Relaxed structures: P63mc ZnO(0001)B on P63/mmc MoS2(0001)

4 cells of ZnO(0001)B on 4 of MoS2(0001), with [11-20] along [11-20]; the film is strained by −1.8% and −1.8% in the plane and +1.7% along its normal. The learned potential PET-MAD placed the film on the substrate, for up to three pairs of terminations. DFT then relaxed up to 6 Å on each side of the interface, with the rest of the substrate held and the rest of the film rigid, and the same atoms of each slab alone.

The interface (16 Mo, 36 O, 32 S and 36 Zn atoms), relaxed in r2SCAN+rVV10:
120
Lattice="6.3495 0 0 -3.1748 5.4989 0 0 0 60.48" pbc="T T F"
S 1.586 0.918 7.102
S 4.761 0.918 7.102
S -0.001 3.667 7.102
S 3.174 3.667 7.102
Mo -0.002 1.833 8.657
Mo 3.173 1.833 8.657
Mo -1.59 4.583 8.657
Mo 1.585 4.583 8.657
S 1.585 0.918 10.213
S 4.76 0.918 10.213
S -0.002 3.668 10.213
S 3.173 3.668 10.213
S 0 1.833 13.263
S 3.175 1.833 13.263
S -1.587 4.582 13.263
S 1.587 4.582 13.263
Mo 1.587 0.916 14.819
Mo 4.762 0.916 14.819
Mo 0 3.666 14.819
Mo 3.175 3.666 14.819
S 0 1.833 16.374
S 3.175 1.833 16.374
S -1.587 4.582 16.374
S 1.587 4.582 16.374
S 1.587 0.916 19.464
S 4.762 0.916 19.464
S 0 3.666 19.464
S 3.175 3.666 19.464
Mo 0 1.833 21.02
Mo 3.175 1.833 21.02
Mo -1.587 4.582 21.02
Mo 1.587 4.582 21.02
S 1.587 0.916 22.575
S 4.762 0.916 22.575
S 0 3.666 22.575
S 3.175 3.666 22.575
S 0.008 1.827 25.643
S 3.187 1.827 25.643
S 1.598 4.581 25.643
S -1.577 4.578 25.656
Mo 1.598 0.935 27.199
Mo 4.772 0.912 27.209
Mo 0.03 3.65 27.199
Mo 3.165 3.65 27.2
S -1.577 4.578 28.689
S 0.012 1.83 28.776
S 3.183 1.83 28.776
S 1.598 4.576 28.776
Zn -1.553 4.56 30.946
O 1.623 2.726 31.88
O -1.552 2.833 31.882
O -3.049 5.423 31.885
O -0.057 5.423 31.882
Zn 4.797 0.894 32.294
Zn 1.622 1.018 32.677
Zn 0.143 3.581 32.676
Zn 3.102 3.581 32.677
O 4.798 0.893 34.374
O 1.624 0.892 34.609
O 0.036 3.643 34.608
O 3.212 3.643 34.609
Zn 3.252 0 35.21
Zn 6.345 0 35.209
Zn 4.799 2.679 35.21
Zn 1.624 2.726 35.261
O -1.551 2.726 37.185
O 1.624 2.726 37.185
O -3.138 5.475 37.185
O 0.037 5.475 37.185
Zn 1.624 0.892 37.87
Zn 4.799 0.892 37.87
Zn 0.037 3.642 37.87
Zn 3.211 3.642 37.87
O 1.625 0.894 39.832
O 4.799 0.894 39.832
O 0.037 3.643 39.832
O 3.212 3.643 39.832
Zn -1.55 2.727 40.514
Zn 1.625 2.727 40.514
Zn -3.137 5.476 40.514
Zn 0.037 5.476 40.514
O -1.551 2.726 42.477
O 1.624 2.726 42.477
O -3.138 5.475 42.477
O 0.037 5.475 42.477
Zn 1.624 0.892 43.162
Zn 4.799 0.892 43.162
Zn 0.037 3.642 43.162
Zn 3.211 3.642 43.162
O 1.625 0.894 45.124
O 4.799 0.894 45.124
O 0.037 3.643 45.124
O 3.212 3.643 45.124
Zn -1.55 2.727 45.807
Zn 1.625 2.727 45.807
Zn -3.137 5.476 45.807
Zn 0.037 5.476 45.807
O -1.551 2.726 47.77
O 1.624 2.726 47.77
O -3.138 5.475 47.77
O 0.037 5.475 47.77
Zn 1.624 0.892 48.454
Zn 4.799 0.892 48.454
Zn 0.037 3.642 48.454
Zn 3.211 3.642 48.454
O 1.611 0.905 50.421
O 4.809 0.901 50.42
O 0.032 3.635 50.42
O 3.208 3.646 50.379
Zn 0.034 5.48 51.011
Zn 4.757 2.749 51.137
Zn 1.661 2.755 51.142
Zn 3.212 5.432 51.143
O 4.756 2.744 53.075
O 1.638 2.757 53.079
O -3.139 5.45 53.08
O 0.027 5.484 53.078
Zn 1.582 0.932 53.378
Zn 4.833 0.916 53.379
Zn 0.017 3.605 53.377

The strained slab of P63mc ZnO(0001)B alone (36 O and 36 Zn atoms), relaxed in r2SCAN+rVV10:
72
Lattice="6.3495 0 0 -3.1748 5.4989 0 0 0 35.84" pbc="T T F"
Zn -1.542 4.557 6.703
O -1.542 2.83 7.585
O -3.038 5.42 7.585
O -0.047 5.421 7.585
O 1.632 2.724 7.672
Zn 4.808 0.891 7.996
Zn 1.632 1.007 8.418
Zn 0.146 3.583 8.419
Zn 3.119 3.582 8.418
O 4.807 0.89 10.088
O 1.633 0.883 10.349
O 0.039 3.643 10.349
O 3.226 3.643 10.349
Zn 3.265 0 10.946
Zn -1.542 2.671 10.946
Zn -3.175 5.498 10.946
Zn 1.632 2.723 10.991
O -1.542 2.723 12.919
O 1.633 2.723 12.919
O -3.129 5.472 12.919
O 0.046 5.472 12.919
Zn 1.633 0.889 13.603
Zn 4.808 0.889 13.603
Zn 0.046 3.639 13.603
Zn 3.22 3.639 13.603
O 1.634 0.891 15.565
O 4.808 0.891 15.565
O 0.046 3.64 15.565
O 3.221 3.64 15.565
Zn -1.541 2.724 16.248
Zn 1.634 2.724 16.248
Zn -3.129 5.473 16.248
Zn 0.046 5.473 16.248
O -1.542 2.723 18.211
O 1.633 2.723 18.211
O -3.129 5.472 18.211
O 0.046 5.472 18.211
Zn 1.633 0.889 18.895
Zn 4.808 0.889 18.895
Zn 0.046 3.639 18.895
Zn 3.22 3.639 18.895
O 1.634 0.891 20.858
O 4.808 0.891 20.858
O 0.046 3.64 20.858
O 3.221 3.64 20.858
Zn -1.541 2.724 21.54
Zn 1.634 2.724 21.54
Zn -3.129 5.473 21.54
Zn 0.046 5.473 21.54
O -1.542 2.723 23.503
O 1.633 2.723 23.503
O -3.129 5.472 23.503
O 0.046 5.472 23.503
Zn 1.633 0.889 24.187
Zn 4.808 0.889 24.187
Zn 0.046 3.639 24.187
Zn 3.22 3.639 24.187
O 3.217 3.643 26.112
O 1.62 0.902 26.154
O 4.818 0.898 26.153
O 0.041 3.632 26.153
Zn 0.043 5.477 26.745
Zn -1.583 2.746 26.87
Zn 1.669 2.752 26.876
Zn -3.129 5.429 26.876
O 4.765 2.741 28.808
O 1.647 2.754 28.812
O -3.13 5.447 28.814
O 0.036 5.481 28.811
Zn 1.59 0.929 29.111
Zn 4.842 0.913 29.112
Zn 0.025 3.602 29.11

The interface (16 Mo, 36 O, 32 S and 36 Zn atoms), relaxed in r2SCAN+rVV10:
120
Lattice="6.3495 0 0 -3.1748 5.4989 0 0 0 60.48" pbc="T T F"
S 1.586 0.918 6.69
S 4.761 0.918 6.69
S -0.001 3.667 6.69
S 3.174 3.667 6.69
Mo -0.002 1.833 8.246
Mo 3.173 1.833 8.246
Mo -1.59 4.583 8.246
Mo 1.585 4.583 8.246
S 1.585 0.918 9.802
S 4.76 0.918 9.802
S -0.002 3.668 9.802
S 3.173 3.668 9.802
S 0 1.833 12.851
S 3.175 1.833 12.851
S -1.587 4.582 12.851
S 1.587 4.582 12.851
Mo 1.587 0.916 14.407
Mo 4.762 0.916 14.407
Mo 0 3.666 14.407
Mo 3.175 3.666 14.407
S 0 1.833 15.963
S 3.175 1.833 15.963
S -1.587 4.582 15.963
S 1.587 4.582 15.963
S 1.587 0.916 19.052
S 4.762 0.916 19.052
S 0 3.666 19.052
S 3.175 3.666 19.052
Mo 0 1.833 20.608
Mo 3.175 1.833 20.608
Mo -1.587 4.582 20.608
Mo 1.587 4.582 20.608
S 1.587 0.916 22.164
S 4.762 0.916 22.164
S 0 3.666 22.164
S 3.175 3.666 22.164
S 0 1.829 25.192
S 3.175 1.837 25.206
S -1.595 4.573 25.206
S 1.595 4.573 25.206
Mo 1.586 0.913 26.75
Mo 4.764 0.913 26.75
Mo 0 3.659 26.751
Mo 3.175 3.661 26.779
S 0 1.828 28.296
S 3.175 1.81 28.308
S -1.572 4.587 28.309
S 1.572 4.586 28.309
O 1.615 2.744 30.85
O 4.728 2.747 30.851
O 3.167 5.444 30.85
Zn 1.397 1 31.438
Zn 4.94 1.003 31.439
Zn -0.003 3.431 31.436
Zn 3.17 3.645 31.433
O 1.595 0.885 33.385
O 4.743 0.886 33.386
O -0.004 3.658 33.385
O 3.169 3.643 33.454
Zn 1.59 2.73 34.076
Zn 4.75 2.732 34.076
Zn -0.006 5.475 34.086
Zn 3.169 5.467 34.076
O 1.582 2.726 36.04
O 4.757 2.726 36.04
O -0.005 5.476 36.04
O 3.17 5.476 36.04
Zn 1.582 0.893 36.723
Zn 4.757 0.893 36.723
Zn -0.005 3.642 36.723
Zn 3.17 3.642 36.723
O 1.581 0.893 38.686
O 4.756 0.893 38.686
O -0.006 3.642 38.686
O 3.169 3.642 38.686
Zn 1.581 2.726 39.37
Zn 4.756 2.726 39.37
Zn -0.006 5.476 39.37
Zn 3.168 5.476 39.37
O 1.582 2.726 41.333
O 4.757 2.726 41.333
O -0.005 5.476 41.333
O 3.17 5.476 41.333
Zn 1.582 0.893 42.015
Zn 4.757 0.893 42.015
Zn -0.005 3.642 42.015
Zn 3.17 3.642 42.015
O 1.581 0.893 43.978
O 4.756 0.893 43.978
O -0.006 3.642 43.978
O 3.169 3.642 43.978
Zn 1.581 2.726 44.662
Zn 4.756 2.726 44.662
Zn -0.006 5.476 44.662
Zn 3.168 5.476 44.662
O 1.582 2.726 46.625
O 4.757 2.726 46.625
O -0.005 5.476 46.625
O 3.17 5.476 46.625
Zn 1.582 0.893 47.307
Zn 4.757 0.893 47.307
Zn -0.005 3.642 47.307
Zn 3.17 3.642 47.307
O -0.004 3.646 49.24
O 1.525 0.865 49.278
O 4.816 0.863 49.278
O 3.17 3.714 49.278
Zn 3.169 0.011 49.858
Zn 1.609 2.714 49.858
Zn 4.731 2.713 49.858
Zn 3.171 5.48 50.199
O 1.579 2.738 51.801
O 4.766 2.735 51.801
O -0.005 5.472 51.799
Zn -0.004 3.647 52.09
O 3.173 5.483 52.293
Zn 1.731 0.985 52.754
Zn 4.611 0.982 52.755
Zn 3.174 3.482 52.752
O 3.171 1.816 53.799

The strained slab of P63mc ZnO(0001)B alone (36 O and 36 Zn atoms), relaxed in r2SCAN+rVV10:
72
Lattice="6.3495 0 0 -3.1748 5.4989 0 0 0 36" pbc="T T F"
O 1.605 2.74 6.518
O 4.725 2.739 6.519
O 3.166 5.443 6.514
Zn 1.363 1.016 7.138
Zn 4.969 1.014 7.141
Zn -0.01 3.395 7.13
Zn 3.165 3.642 7.078
O 1.593 0.884 9.076
O 4.745 0.885 9.079
O 3.168 3.641 9.119
O -0.007 3.653 9.072
Zn 1.594 2.732 9.765
Zn 4.741 2.733 9.766
Zn -0.007 5.47 9.773
Zn 3.169 5.456 9.767
O 1.582 2.724 11.727
O 4.757 2.724 11.727
O -0.005 5.473 11.727
O 3.17 5.473 11.727
Zn 1.583 0.89 12.41
Zn 4.757 0.89 12.41
Zn -0.005 3.64 12.41
Zn 3.17 3.64 12.41
O 1.581 0.89 14.373
O 4.756 0.89 14.373
O -0.006 3.64 14.373
O 3.169 3.64 14.373
Zn 1.581 2.724 15.057
Zn 4.756 2.724 15.057
Zn -0.006 5.473 15.057
Zn 3.168 5.473 15.057
O 1.582 2.724 17.02
O 4.757 2.724 17.02
O -0.005 5.473 17.02
O 3.17 5.473 17.02
Zn 1.583 0.89 17.702
Zn 4.757 0.89 17.702
Zn -0.005 3.64 17.702
Zn 3.17 3.64 17.702
O 1.581 0.89 19.665
O 4.756 0.89 19.665
O -0.006 3.64 19.665
O 3.169 3.64 19.665
Zn 1.581 2.724 20.349
Zn 4.756 2.724 20.349
Zn -0.006 5.473 20.349
Zn 3.168 5.473 20.349
O 1.582 2.724 22.312
O 4.757 2.724 22.312
O -0.005 5.473 22.312
O 3.17 5.473 22.312
Zn 1.583 0.89 22.994
Zn 4.757 0.89 22.994
Zn -0.005 3.64 22.994
Zn 3.17 3.64 22.994
O -0.004 3.644 24.927
O 1.525 0.863 24.965
O 4.816 0.86 24.965
O 3.17 3.712 24.965
Zn 3.169 0.008 25.545
Zn 1.609 2.711 25.545
Zn 4.731 2.71 25.545
Zn 3.171 5.478 25.886
O 1.579 2.735 27.488
O 4.766 2.732 27.488
O -0.005 5.469 27.487
Zn -0.004 3.644 27.777
O 3.173 5.48 27.98
Zn 1.731 0.982 28.441
Zn 4.611 0.98 28.442
Zn 3.174 3.479 28.439
O 3.171 1.813 29.486
